Relaxed surfaces of Fe7Te6 (Cmm2)

Miller indices refer to the conventional cell with roughly a = 5.7 Å, b = 17.2 Å, c = 6.3 Å. A slab's termination, or an adsorbate's site, needn't be the most stable one. Unless it was free, the lattice is the bulk crystal's, which may come from another functional.

A (001) slab (14 Fe and 12 Te atoms, net moment 0.6 μB), relaxed in r2SCAN with the first 7 atoms held:
26
Lattice="5.6098 0 0 2.8049 8.5562 0 0 0 24.517" pbc="T T F"
Te 2.805 2.795 10.61
Te 5.61 5.761 10.61
Te 0 0 10.929
Te 2.805 0 13.588
Fe 0 0 13.766
Te 5.61 2.885 13.751
Te 2.805 5.671 13.751
Te 2.805 0 7.08
Te 5.61 2.843 7.27
Te 2.805 5.713 7.27
Fe 0 0 7.41
Fe 1.345 1.285 9.015
Fe 4.265 1.285 9.015
Fe 1.402 4.278 8.961
Fe 4.207 4.278 8.961
Fe 4.15 7.271 9.015
Fe 7.069 7.271 9.015
Fe 1.321 1.287 15.466
Fe 4.289 1.287 15.466
Fe 1.402 4.278 15.456
Fe 4.207 4.278 15.456
Fe 4.126 7.27 15.466
Fe 7.094 7.27 15.466
Te 2.805 2.794 17.071
Te 5.61 5.763 17.071
Te 0 0 17.406
